Tetragonal Ca2H2BrI from first principles

This crystal was derived from Sr2H2BrI (P4mm; itself a constructed crystal) by replacing Sr by Ca.

Structure relaxed by r2SCAN in our DFT code. Relaxed separately: the hybrid HSE06 (our DFT code) and PBEsol (our DFT code).

Computing times, on virtual CPUs of a shared AMD EPYC server
Method | k-points | One run
r2SCAN (our DFT code) | 6×6×3 | 20 s on 1 CPU
PBEsol (our DFT code) | 6×6×3 | 16 s on 1 CPU
r2SCAN+D3(BJ) (our DFT code) | 6×6×3 | 19 s on 1 CPU
HSE06 (our DFT code) | 4×4×2 | 48 s on 1 CPU
HSEsol (VASP) | 4×4×2 | not given
RPA@r2SCAN (VASP) | n/a | not given
One run is the wall time to compute the 6-atom cell from scratch, at fixed geometry with those k-points, plus any analysis of its bands, orbitals and charges, which differs between methods. Semilocal runs correct the energies, forces and stresses of HSE06 (our DFT code) and HSEsol (VASP) for a coarse k-mesh, and a single run's time leaves them out. The RPA's time for a cell covers about twenty starts of its program, on the primitive cell and several k-meshes, which count as one run.

Spin-orbit coupling is left out of the properties listed below, though the crystal holds I. The formation energy's elemental references include the Br2 molecule and the I2 molecule. The HSE06 k-mesh is coarse, which can put its gap about 0.05 eV off.

Property | Method and value
Band gap (eV) | r2SCAN gives 4.04, HSE06 gives 4.62, PBEsol gives 3.42
Formation energy (eV/atom) | r2SCAN gives −1.475, HSE06 gives −1.370, PBEsol gives −1.360
Volume per atom (Å³) | r2SCAN gives 22.26, HSE06 gives 23.50, PBEsol gives 20.99
Mean static permittivity | r2SCAN gives 7.9, PBEsol gives 8.4
Bulk modulus (GPa) | HSE06 gives 12, PBEsol gives 20
Harmonic-mean electron mass (m_e) | r2SCAN gives 0.655, HSE06 gives 0.622, PBEsol gives 0.584

In r2SCAN the gap is indirect; the conduction edge is mainly Ca s and Ca d. Local-orbital PBEsol+D3(BJ) in the program SIESTA disagrees on the volume per atom, giving 18.95 Å³. SOGGA11 in the program VASP has no result, as it relaxes the parent to another structure. The cohesive energies that follow leave out zero-point motion and spin-orbit coupling. Auxiliary-field quantum Monte Carlo (AFQMC, in our DFT code with VASP) gives a cohesive energy of 3.24 ± 0.05 eV/atom at the r2SCAN geometry, while PBEsol gives 3.27, r2SCAN gives 3.31, Hartree-Fock gives 2.43 and the RPA on Hartree-Fock's orbitals gives 3.11.

At 0 K, r2SCAN finds no imaginary vibration at the zone centre. The RPA's numerical error is about 5 meV per atom in a crystal with a clear gap and 15 in one without, or at times three times that, so it doesn't resolve smaller differences. In RPA@r2SCAN (VASP), at the r2SCAN geometry, this crystal's formation energy from the elements is −1.461 eV/atom.

The crystal is tetragonal (P4mm). Its primitive cell in extended XYZ format, in Å:
6
Lattice="3.9315 0 0 0 3.9315 0 0 0 8.64" pbc="T T T"
H 1.966 0 1.46
H 0 1.966 1.46
Br 1.966 1.966 7.541
Ca 0 0 0.176
Ca 1.966 1.966 2.687
I 0 0 4.33